Relaxed structures from a DFT study of Mo(NtBu)2(NMe2)2 adsorbed on TiN(111), with a full layer of O in the places of the next N

They can include metastable forms and reference structures, such as a clean host or a free molecule. Learned potentials proposed many of the starting structures, and made any amorphous part.

A slab (C12H30MoN61O38Ti76), relaxed in rev-vdW-DF2 with the first 76 atoms held:
218
Lattice="13.0385 0 0 -6.5193 11.2917 0 0 0 33.0462" pbc="T T F"
O 1.715 0.198 5.007
O 6.863 0.792 5.007
O 12.009 1.387 5.007
O 4.118 1.981 5.007
O 9.264 2.576 5.007
O 1.373 3.169 5.007
O 6.519 3.764 5.007
O -1.373 4.358 5.007
O 3.774 4.953 5.007
O 8.921 5.547 5.007
O 1.029 6.142 5.007
O 6.177 6.735 5.007
O -1.715 7.329 5.007
O 3.431 7.924 5.007
O -4.46 8.518 5.007
O 0.686 9.113 5.007
O 5.833 9.707 5.007
O -2.059 10.301 5.007
O 3.088 10.895 5.007
Ti 3.431 0.397 5.958
Ti 8.578 0.99 5.958
Ti 0.686 1.585 5.958
Ti 5.833 2.179 5.958
Ti 10.979 2.773 5.958
Ti 3.088 3.368 5.958
Ti 8.234 3.962 5.958
Ti 0.344 4.556 5.958
Ti 5.49 5.15 5.958
Ti -2.401 5.745 5.958
Ti 2.745 6.339 5.958
Ti 7.892 6.934 5.958
Ti 0 7.527 5.958
Ti 5.147 8.122 5.958
Ti -2.745 8.716 5.958
Ti 2.401 9.311 5.958
Ti -5.49 9.905 5.958
Ti -0.344 10.5 5.958
Ti 4.804 11.094 5.958
N 0 0 7.18
N 5.147 0.595 7.18
N 10.293 1.189 7.18
N 2.401 1.782 7.18
N 7.549 2.377 7.18
N -0.344 2.971 7.18
N 4.804 3.566 7.18
N 9.951 4.16 7.18
N 2.059 4.755 7.18
N 7.205 5.348 7.18
N -0.686 5.943 7.18
N 4.46 6.537 7.18
N -3.431 7.132 7.18
N 1.715 7.726 7.18
N 6.863 8.321 7.18
N -1.029 8.915 7.18
N 4.118 9.508 7.18
N -3.774 10.103 7.18
N 1.373 10.697 7.18
Ti 1.715 0.198 8.401
Ti 6.863 0.792 8.401
Ti 12.009 1.387 8.401
Ti 4.118 1.981 8.401
Ti 9.264 2.576 8.401
Ti 1.373 3.169 8.401
Ti 6.519 3.764 8.401
Ti -1.373 4.358 8.401
Ti 3.774 4.953 8.401
Ti 8.921 5.547 8.401
Ti 1.029 6.142 8.401
Ti 6.177 6.735 8.401
Ti -1.715 7.329 8.401
Ti 3.431 7.924 8.401
Ti -4.46 8.518 8.401
Ti 0.686 9.113 8.401
Ti 5.833 9.707 8.401
Ti -2.059 10.301 8.401
Ti 3.088 10.895 8.401
N 3.422 0.4 9.623
N 8.562 0.988 9.61
N 0.685 1.584 9.623
N 5.832 2.179 9.62
N 10.988 2.772 9.624
N 3.084 3.36 9.625
N 8.239 3.961 9.623
N 0.344 4.546 9.623
N 5.487 5.147 9.624
N -2.402 5.743 9.621
N 2.752 6.355 9.61
N 7.89 6.938 9.623
N -0.002 7.522 9.623
N 5.149 8.123 9.62
N -2.734 8.702 9.611
N 2.409 9.312 9.623
N -5.494 9.912 9.625
N -0.347 10.504 9.624
N 4.813 11.1 9.622
Ti 5.121 0.603 10.836
Ti 10.256 1.185 10.803
Ti 7.54 2.376 10.832
Ti 4.793 3.555 10.844
Ti 9.964 4.154 10.841
Ti 2.075 4.789 10.799
Ti 7.206 5.349 10.815
Ti -0.68 5.919 10.832
Ti 4.463 6.545 10.834
Ti -3.427 7.124 10.833
Ti 1.713 7.731 10.829
Ti 6.86 8.333 10.844
Ti -1.022 8.915 10.832
Ti 4.139 9.527 10.835
Ti -3.752 10.069 10.797
Ti 1.372 10.691 10.828
Ti 0.015 0.035 10.888
Ti 2.363 1.777 10.882
Ti -0.318 2.941 10.888
N 1.743 0.157 12.032
N 11.966 1.381 12.04
N 1.391 3.212 12.034
N 6.854 0.792 12.074
N 4.123 1.98 12.068
N 9.262 2.567 12.064
N 6.515 3.763 12.074
N -1.373 4.359 12.067
N 3.769 4.961 12.068
N 8.92 5.546 12.071
N 1.039 6.142 12.069
N 6.178 6.734 12.075
N -1.712 7.325 12.073
N 3.436 7.926 12.072
N -4.451 8.519 12.069
N 0.684 9.112 12.074
N 5.832 9.703 12.069
N -2.062 10.29 12.067
N 3.083 10.902 12.064
Ti 3.399 0.389 13.223
Ti 10.999 2.743 13.238
Ti 3.052 3.363 13.224
Ti 0.365 4.531 13.235
Ti -5.475 9.93 13.234
Ti 4.817 11.122 13.234
Ti 8.612 0.996 13.33
Ti 8.242 3.963 13.299
Ti 5.491 5.142 13.315
Ti -2.384 5.722 13.33
Ti 2.737 6.306 13.348
Ti 7.886 6.933 13.319
Ti -0.005 7.519 13.32
Ti 5.159 8.148 13.34
Ti -2.767 8.738 13.346
Ti 2.411 9.304 13.294
Ti -0.337 10.507 13.318
Ti 5.806 2.173 13.36
O 9.949 4.16 14.246
O 5.145 0.591 14.255
O 10.299 1.19 14.27
O 7.545 2.371 14.256
O 4.804 3.565 14.255
O 2.057 4.747 14.272
O 7.206 5.346 14.26
O -0.686 5.945 14.252
O 4.459 6.543 14.258
O -3.425 7.128 14.256
O 1.718 7.723 14.257
O 6.863 8.315 14.257
O -1.033 8.913 14.256
O 4.115 9.505 14.256
O -3.777 10.108 14.272
O 1.375 10.699 14.255
O 2.419 1.784 14.377
O -0.367 3.003 14.417
O 6.507 11.255 14.413
Ti 0.678 1.582 14.867
H 3.028 10.368 16.236
H -1.679 4.843 16.373
H 9.131 3.51 16.456
H 2.845 0.562 16.627
H 9.419 0.784 16.734
H 2.582 2.947 16.771
N 0.97 1.553 16.914
H 5.023 9.084 16.863
H -5.059 10.763 16.88
H 0.962 3.686 16.973
C 3.185 11.073 17.065
C 1.908 0.427 17.191
C 1.607 2.851 17.278
C -1.822 5.056 17.44
C 9.067 3.729 17.529
H -2.406 5.985 17.529
N 4.585 11.046 17.476
H 8.491 4.659 17.657
C 5.041 9.693 17.783
N 11.21 2.68 17.859
H -0.837 5.218 17.904
H 2.538 10.76 17.907
Mo 12.201 1.253 18.041
H 8.529 2.91 18.03
C 10.474 3.899 18.129
H 6.07 9.699 18.171
H 2.137 0.386 18.268
H 1.768 2.903 18.368
H 4.383 9.216 18.534
C 10.389 4.136 19.642
N -0.258 0.968 19.684
H 9.829 5.062 19.843
H 9.871 3.301 20.137
H -1.645 4.236 20.077
H -4.722 11.111 20.965
C -0.066 0.948 21.114
H 1.594 2.361 21.069
H 6.859 10.097 21.137
H -0.004 3.119 21.306
H 10.959 1.661 21.547
C -5.699 11.03 21.464
H 4.581 11.178 21.452
C 0.618 2.25 21.564
C 11.6 0.804 21.793
H -5.531 10.977 22.55
H 0.78 2.245 22.652
H 11.718 0.755 22.886

A slab (C12H30MoN61O38Ti76), relaxed in vdW-DF2 with the first 76 atoms held:
218
Lattice="13.3432 0 0 -6.6716 11.5556 0 0 0 33.8184" pbc="T T F"
O 1.756 0.203 5.124
O 7.023 0.811 5.124
O 12.289 1.419 5.124
O 4.214 2.027 5.124
O 9.48 2.636 5.124
O 1.405 3.243 5.124
O 6.671 3.852 5.124
O -1.405 4.46 5.124
O 3.862 5.069 5.124
O 9.13 5.676 5.124
O 1.054 6.285 5.124
O 6.321 6.893 5.124
O -1.756 7.5 5.124
O 3.511 8.109 5.124
O -4.564 8.717 5.124
O 0.702 9.326 5.124
O 5.97 9.933 5.124
O -2.107 10.542 5.124
O 3.16 11.15 5.124
Ti 3.511 0.406 6.098
Ti 8.778 1.014 6.098
Ti 0.702 1.622 6.098
Ti 5.97 2.23 6.098
Ti 11.236 2.838 6.098
Ti 3.16 3.446 6.098
Ti 8.427 4.055 6.098
Ti 0.351 4.663 6.098
Ti 5.618 5.271 6.098
Ti -2.457 5.879 6.098
Ti 2.809 6.487 6.098
Ti 8.076 7.096 6.098
Ti 0 7.703 6.098
Ti 5.267 8.312 6.098
Ti -2.809 8.92 6.098
Ti 2.458 9.529 6.098
Ti -5.618 10.136 6.098
Ti -0.352 10.745 6.098
Ti 4.916 11.353 6.098
N 0 0 7.348
N 5.268 0.609 7.348
N 10.534 1.216 7.348
N 2.458 1.824 7.348
N 7.725 2.433 7.348
N -0.352 3.041 7.348
N 4.916 3.649 7.348
N 10.183 4.257 7.348
N 2.107 4.866 7.348
N 7.373 5.473 7.348
N -0.702 6.082 7.348
N 4.564 6.69 7.348
N -3.511 7.299 7.348
N 1.756 7.906 7.348
N 7.023 8.515 7.348
N -1.054 9.123 7.348
N 4.214 9.73 7.348
N -3.862 10.339 7.348
N 1.405 10.947 7.348
Ti 1.756 0.203 8.597
Ti 7.023 0.811 8.597
Ti 12.289 1.419 8.597
Ti 4.214 2.027 8.597
Ti 9.48 2.636 8.597
Ti 1.405 3.243 8.597
Ti 6.671 3.852 8.597
Ti -1.405 4.46 8.597
Ti 3.862 5.069 8.597
Ti 9.13 5.676 8.597
Ti 1.054 6.285 8.597
Ti 6.321 6.893 8.597
Ti -1.756 7.5 8.597
Ti 3.511 8.109 8.597
Ti -4.564 8.717 8.597
Ti 0.702 9.326 8.597
Ti 5.97 9.933 8.597
Ti -2.107 10.542 8.597
Ti 3.16 11.15 8.597
N 3.502 0.409 9.848
N 8.758 1.011 9.836
N 0.7 1.621 9.844
N 5.967 2.231 9.844
N 11.244 2.838 9.848
N 0.354 4.653 9.847
N -2.458 5.876 9.845
N 2.816 6.506 9.836
N 8.076 7.103 9.85
N 5.268 8.313 9.845
N -2.796 8.903 9.836
N 2.468 9.53 9.849
N -5.623 10.141 9.85
N 4.924 11.361 9.847
N 3.157 3.44 9.85
N 8.432 4.051 9.85
N 5.612 5.268 9.851
N -0.003 7.695 9.85
N -0.358 10.751 9.851
Ti 7.375 5.478 11.048
Ti -3.836 10.297 11.044
Ti 5.23 0.626 11.088
Ti 10.484 1.214 11.051
Ti 2.4 1.816 11.146
Ti 7.705 2.43 11.09
Ti 4.904 3.632 11.102
Ti 10.199 4.25 11.1
Ti 2.129 4.91 11.05
Ti -0.696 6.044 11.082
Ti 4.567 6.705 11.092
Ti -3.503 7.286 11.092
Ti 1.747 7.918 11.087
Ti 7.015 8.531 11.101
Ti -1.043 9.124 11.09
Ti 4.246 9.758 11.085
Ti 1.399 10.934 11.081
Ti 0.022 0.05 11.155
Ti -0.316 2.998 11.156
N 1.793 0.147 12.297
N 12.226 1.412 12.304
N 9.479 2.62 12.345
N 1.431 3.302 12.3
N 9.125 5.673 12.348
N -1.75 7.489 12.349
N 3.52 8.116 12.347
N -2.117 10.527 12.348
N 3.154 11.161 12.344
N 7.007 0.811 12.351
N 4.221 2.026 12.352
N 6.667 3.853 12.351
N -1.405 4.462 12.351
N 3.85 5.079 12.351
N 1.068 6.281 12.351
N 6.326 6.891 12.352
N -4.55 8.722 12.351
N 0.7 9.325 12.353
N 5.968 9.928 12.352
Ti 3.467 0.406 13.521
Ti 11.273 2.808 13.541
Ti 3.114 3.425 13.524
Ti 0.365 4.623 13.54
Ti -5.612 10.174 13.533
Ti 4.945 11.385 13.536
Ti 8.438 4.065 13.6
Ti 5.626 5.256 13.611
Ti 8.06 7.087 13.627
Ti -0.005 7.698 13.619
Ti 2.46 9.518 13.596
Ti -0.332 10.744 13.615
Ti 8.836 1.02 13.674
Ti 5.939 2.212 13.738
Ti -2.427 5.853 13.68
Ti 2.793 6.433 13.71
Ti 5.274 8.346 13.695
Ti -2.842 8.958 13.711
O 5.268 0.611 14.569
O 10.535 1.219 14.588
O 7.715 2.422 14.566
O 4.925 3.64 14.564
O 10.181 4.264 14.554
O 2.108 4.859 14.592
O 7.375 5.472 14.568
O -0.707 6.082 14.566
O 4.559 6.7 14.567
O -3.501 7.297 14.565
O 1.766 7.896 14.564
O 7.017 8.505 14.566
O -1.069 9.119 14.565
O 4.215 9.723 14.564
O -3.865 10.339 14.591
O 1.41 10.958 14.565
O 2.444 1.82 14.697
O -0.355 3.045 14.742
O 6.672 11.548 14.733
Ti 0.697 1.616 15.258
H 3.265 10.466 16.636
H -1.774 4.793 16.744
H 9.364 3.363 16.782
H 2.881 0.584 17.059
H 9.768 0.621 17.065
H 2.577 3.006 17.204
N 0.987 1.567 17.348
H -5.155 11.04 17.317
H 5.252 9.219 17.379
C 3.37 11.196 17.44
H 0.963 3.708 17.465
C 1.956 0.435 17.623
C 1.626 2.885 17.732
C 9.257 3.611 17.837
C -1.957 5.02 17.793
H -2.565 5.927 17.846
H 8.652 4.518 17.915
N 4.772 11.201 17.923
N 11.442 2.632 18.278
H 8.731 2.796 18.341
H -0.999 5.215 18.283
C 5.23 9.84 18.281
H 2.697 10.91 18.259
Mo 12.483 1.222 18.502
C 10.647 3.845 18.488
H 2.189 0.398 18.691
H 6.234 9.867 18.707
H 1.814 2.91 18.809
H 4.549 9.38 19.008
C 10.495 4.119 20.005
N -0.267 0.975 20.17
H 9.887 5.014 20.16
H 10.006 3.278 20.501
H -1.872 4.28 20.468
H 1.864 0.062 21.542
H 1.467 2.602 21.483
C -0.081 1.062 21.614
H -0.172 3.247 21.677
H 7.17 10.515 21.777
H 11.191 1.643 22.006
C 0.507 2.45 21.983
H 4.792 11.448 22.029
C -5.77 11.494 22.043
C 11.888 0.859 22.306
H 0.666 2.523 23.062
H -5.604 11.523 23.123
H 12.004 0.891 23.393
